Relaxed surfaces of Zr9C8Pb2 (P-3m1)

Miller indices refer to the conventional cell with roughly a = 3.3 Å, c = 29.8 Å. A slab's termination, or an adsorbate's site, needn't be the most stable one. Unless it was free, the lattice is the bulk crystal's, which may come from another functional.

A (0001) slab (8 C, 2 Pb and 9 Zr atoms), relaxed in r2SCAN:
19
Lattice="3.3512 0 0 -1.6756 2.9023 0 0 0 41.5306" pbc="T T F"
Pb 0 0 7.336
Zr 1.676 0.967 10.052
C 0 1.935 11.207
Zr 0 0 12.701
C 1.676 0.967 13.976
Zr 0 1.935 15.374
C 0 0 16.699
Zr 1.676 0.967 18.066
C 0 1.935 19.411
Zr 0 0 20.765
C 1.676 0.967 22.12
Zr 0 1.935 23.465
C 0 0 24.832
Zr 1.676 0.967 26.157
C 0 1.935 27.555
Zr 0 0 28.829
C 1.676 0.967 30.324
Zr 0 1.935 31.479
Pb 0 0 34.195

A (10-13) slab (32 C, 8 Pb and 36 Zr atoms), relaxed in r2SCAN with the first 30 atoms held:
76
Lattice="3.3512 0 0 1.6756 30.9758 0 0 0 25.7859" pbc="T T F"
C 1.676 20.656 10.823
C 3.351 3.793 10.924
Zr 1.676 27.713 10.874
Zr 3.351 19.154 11.391
C 3.351 26.141 11.421
Zr 1.676 2.187 11.462
Pb 1.676 10.283 11.817
C 1.676 17.459 11.903
C 3.351 0.637 12.016
Zr 3.351 7.563 12.028
Zr 1.676 24.576 11.971
Zr 3.351 16.071 12.504
C 3.351 22.996 12.516
C 1.676 6.175 12.63
Zr 3.351 30.034 12.561
Pb 1.676 13.351 12.715
Zr 3.351 4.48 13.141
Zr 1.676 21.447 13.07
C 1.676 28.468 13.111
C 3.351 19.84 13.608
C 1.676 2.978 13.709
Zr 3.351 26.897 13.659
Zr 3.351 1.372 14.247
Zr 1.676 18.339 14.176
C 1.676 25.326 14.207
Pb 3.351 9.467 14.602
C 3.351 16.643 14.688
Zr 1.676 6.747 14.813
Zr 3.351 23.76 14.756
C 3.351 30.797 14.801
Zr 1.676 22.875 7.689
Zr 3.351 6.069 7.776
C 1.676 29.79 7.771
C 1.676 4.709 8.133
C 3.351 21.495 8.068
Zr 3.351 28.492 8.152
Zr 1.676 19.907 8.726
C 1.676 26.873 8.711
Zr 3.351 3.016 8.816
Pb 3.351 11.162 8.961
C 3.351 18.303 9.168
C 1.676 1.591 9.259
Zr 1.676 8.464 9.288
Zr 3.351 25.447 9.26
Pb 3.351 14.229 9.634
Zr 1.676 16.915 9.69
C 1.676 23.771 9.651
Zr 1.676 30.854 9.702
C 3.351 6.995 9.809
Zr 3.351 22.252 10.348
C 3.351 29.285 10.311
Zr 1.676 5.357 10.417
Zr 1.676 15.193 15.253
C 1.676 22.177 15.314
Zr 1.676 29.226 15.275
C 3.351 5.398 15.4
Pb 3.351 12.472 15.541
Zr 3.351 20.607 15.925
Zr 1.676 3.684 16.019
C 3.351 27.688 15.986
C 3.351 2.067 16.446
C 1.676 18.871 16.381
Zr 1.676 26.006 16.362
Zr 3.351 17.458 16.832
Zr 1.676 0.617 16.897
C 3.351 24.586 16.91
C 1.676 15.752 17.485
Zr 1.676 22.95 17.477
Zr 3.351 6.005 17.616
C 1.676 29.927 17.581
Pb 1.676 8.757 17.751
C 3.351 21.654 17.838
C 1.676 4.868 17.948
Zr 3.351 14.425 17.944
Zr 3.351 28.592 17.939
Pb 1.676 11.757 18.405

A (10-12) slab (32 C, 8 Pb and 36 Zr atoms), relaxed in r2SCAN with the first 28 atoms held:
76
Lattice="3.3512 0 0 0 30.2884 0 0 0 26.3092" pbc="T T F"
C 0 28.218 11.038
C 1.676 3.433 11.127
C 0 9.004 11.229
Zr 0 21.258 11.651
Zr 1.676 26.709 11.73
Zr 0 1.91 11.816
Zr 1.676 7.362 11.895
C 1.676 19.616 12.316
C 0 25.187 12.418
C 1.676 0.402 12.507
C 0 5.919 12.598
Pb 1.676 12.463 12.891
Zr 0 18.29 13.043
Zr 1.676 23.695 13.112
Zr 0 29.176 13.197
Zr 1.676 4.369 13.282
Zr 0 9.774 13.351
Pb 1.676 15.6 13.503
C 0 22.145 13.795
C 1.676 27.662 13.887
C 0 2.877 13.976
C 1.676 8.447 14.078
Zr 1.676 20.701 14.499
Zr 0 26.153 14.578
Zr 1.676 1.354 14.664
Zr 0 6.806 14.743
C 0 19.06 15.164
C 1.676 24.631 15.266
Zr 0 30.152 7.699
Zr 1.676 5.426 7.792
Zr 0 10.839 7.825
Pb 1.676 16.399 7.802
C 1.676 28.866 8.184
C 0 4.079 8.306
C 1.676 9.576 8.362
C 0 22.995 8.369
Zr 1.676 21.81 8.837
Zr 0 27.235 9.017
Zr 1.676 2.531 9.086
Zr 0 8.035 9.157
C 0 0.976 9.569
Pb 0 13.178 9.649
C 0 20.129 9.564
C 1.676 25.883 9.594
C 1.676 6.462 9.697
Zr 1.676 18.878 10.123
Zr 0 24.237 10.2
Zr 1.676 29.726 10.43
Zr 0 4.983 10.509
Zr 1.676 10.415 10.548
Pb 0 16.145 10.612
C 1.676 22.722 10.945
C 1.676 5.36 15.441
C 0 30.112 15.364
Pb 0 11.918 15.78
Zr 1.676 17.648 15.841
Zr 0 23.107 15.883
Zr 1.676 28.628 16.092
Zr 0 3.827 16.184
Zr 1.676 9.189 16.271
Pb 0 14.887 16.738
C 1.676 21.611 16.718
C 0 26.97 16.712
C 1.676 2.29 16.765
C 0 7.939 16.834
Zr 0 20.022 17.224
Zr 1.676 25.62 17.287
Zr 0 0.835 17.431
Zr 1.676 6.264 17.556
C 0 5.086 18.042
C 1.676 18.492 18.032
C 1.676 29.85 17.967
C 0 23.986 18.131
Pb 1.676 11.672 18.59
Zr 0 17.227 18.566
Zr 1.676 22.696 18.598

A (10-12) slab (32 C, 8 Pb and 36 Zr atoms), relaxed in r2SCAN with the first 30 atoms held:
76
Lattice="3.3512 0 0 0 30.2884 0 0 0 26.3077" pbc="T T F"
C 1.676 0.402 11.04
C 0 5.919 11.131
Pb 1.676 12.463 11.423
Zr 0 18.29 11.575
Zr 1.676 23.695 11.645
Zr 0 29.176 11.73
Zr 1.676 4.369 11.814
Zr 0 9.774 11.884
Pb 1.676 15.6 12.036
C 0 22.145 12.328
C 1.676 27.662 12.42
C 0 2.877 12.509
C 1.676 8.447 12.611
Zr 1.676 20.701 13.032
Zr 0 26.153 13.111
Zr 1.676 1.354 13.197
Zr 0 6.806 13.276
C 0 19.06 13.697
C 1.676 24.631 13.799
C 0 30.134 13.888
C 1.676 5.363 13.98
Pb 0 11.907 14.272
Zr 1.676 17.734 14.424
Zr 0 23.138 14.493
Zr 1.676 28.62 14.578
Zr 0 3.813 14.663
Zr 1.676 9.217 14.732
Pb 0 15.044 14.884
C 1.676 21.589 15.177
C 0 27.106 15.268
Zr 1.676 2.33 7.705
Zr 0 7.917 7.786
C 0 1.047 8.181
C 0 19.841 8.24
C 1.676 6.542 8.292
C 1.676 25.451 8.38
Pb 0 12.981 8.51
Zr 1.676 18.769 8.717
Pb 0 16.019 8.875
Zr 0 24.216 8.862
Zr 1.676 29.699 9.02
Zr 0 5.033 9.08
Zr 1.676 10.373 9.076
C 1.676 3.435 9.567
C 1.676 22.677 9.587
C 0 28.352 9.594
C 0 8.992 9.74
Zr 0 21.243 10.092
Zr 1.676 26.692 10.212
Zr 0 1.919 10.428
Zr 1.676 7.437 10.488
C 1.676 19.539 10.873
C 0 25.205 10.951
C 1.676 2.303 15.357
C 0 7.968 15.434
Zr 0 20.07 15.82
Zr 1.676 25.589 15.88
Zr 0 0.816 16.096
Zr 1.676 6.264 16.216
C 1.676 18.515 16.568
C 0 4.831 16.72
C 0 24.072 16.741
C 1.676 29.444 16.714
Zr 0 17.134 17.231
Zr 1.676 22.474 17.227
Zr 0 28.097 17.288
Zr 1.676 3.292 17.446
Pb 1.676 11.489 17.433
Zr 0 8.739 17.591
Pb 1.676 14.526 17.798
C 0 2.057 17.928
C 0 20.965 18.016
C 1.676 7.667 18.068
C 1.676 26.46 18.126
Zr 1.676 19.59 18.522
Zr 0 25.177 18.603

A (10-13) slab (32 C, 8 Pb and 36 Zr atoms), relaxed in r2SCAN with the first 28 atoms held:
76
Lattice="3.3512 0 0 1.6756 30.9758 0 0 0 25.665" pbc="T T F"
Zr 1.676 5.295 10.922
Zr 3.351 22.262 10.852
C 3.351 29.284 10.892
C 1.676 20.656 11.389
Zr 1.676 27.713 11.44
C 3.351 3.793 11.491
Zr 1.676 2.187 12.028
Zr 3.351 19.154 11.957
C 3.351 26.141 11.988
Pb 1.676 10.283 12.383
C 1.676 17.459 12.469
Zr 1.676 24.576 12.537
C 3.351 0.637 12.582
Zr 3.351 7.563 12.594
Zr 3.351 16.071 13.07
C 3.351 22.996 13.083
Zr 3.351 30.034 13.128
C 1.676 6.175 13.196
Pb 1.676 13.351 13.282
Zr 1.676 21.447 13.637
Zr 3.351 4.48 13.708
C 1.676 28.468 13.677
C 3.351 19.84 14.174
Zr 3.351 26.897 14.225
C 1.676 2.978 14.276
Zr 1.676 18.339 14.743
Zr 3.351 1.372 14.813
C 1.676 25.326 14.773
Pb 1.676 15.173 7.359
Zr 3.351 17.839 7.563
C 3.351 24.303 7.742
Zr 1.676 0.507 7.751
C 1.676 7.512 7.953
Zr 1.676 23.029 8.111
C 1.676 30.161 8.098
Zr 3.351 6.171 8.209
C 3.351 21.378 8.657
C 1.676 4.546 8.801
Zr 3.351 28.471 8.793
Zr 1.676 20.004 9.238
C 1.676 27.075 9.238
Zr 3.351 3.106 9.323
Pb 3.351 11.225 9.468
C 1.676 1.414 9.7
Zr 1.676 8.416 9.746
C 3.351 18.275 9.675
Zr 3.351 25.367 9.683
Pb 3.351 14.211 10.148
Zr 1.676 16.92 10.244
C 1.676 23.809 10.283
C 3.351 7.002 10.43
Zr 1.676 30.854 10.42
C 3.351 16.632 15.235
Zr 3.351 23.756 15.245
Zr 1.676 6.714 15.421
C 3.351 30.801 15.382
Pb 3.351 9.423 15.517
Zr 1.676 15.218 15.919
C 3.351 5.359 15.99
C 1.676 22.22 15.965
Zr 1.676 29.242 15.982
Pb 3.351 12.409 16.197
Zr 3.351 20.528 16.342
Zr 1.676 3.629 16.427
C 3.351 27.535 16.427
C 1.676 19.088 16.864
Zr 1.676 26.139 16.872
C 3.351 2.256 17.008
Zr 3.351 17.462 17.456
Zr 1.676 0.605 17.554
C 3.351 24.448 17.567
C 1.676 16.121 17.712
Zr 1.676 23.126 17.914
C 1.676 30.307 17.923
Zr 3.351 5.795 18.102
Pb 1.676 8.461 18.306
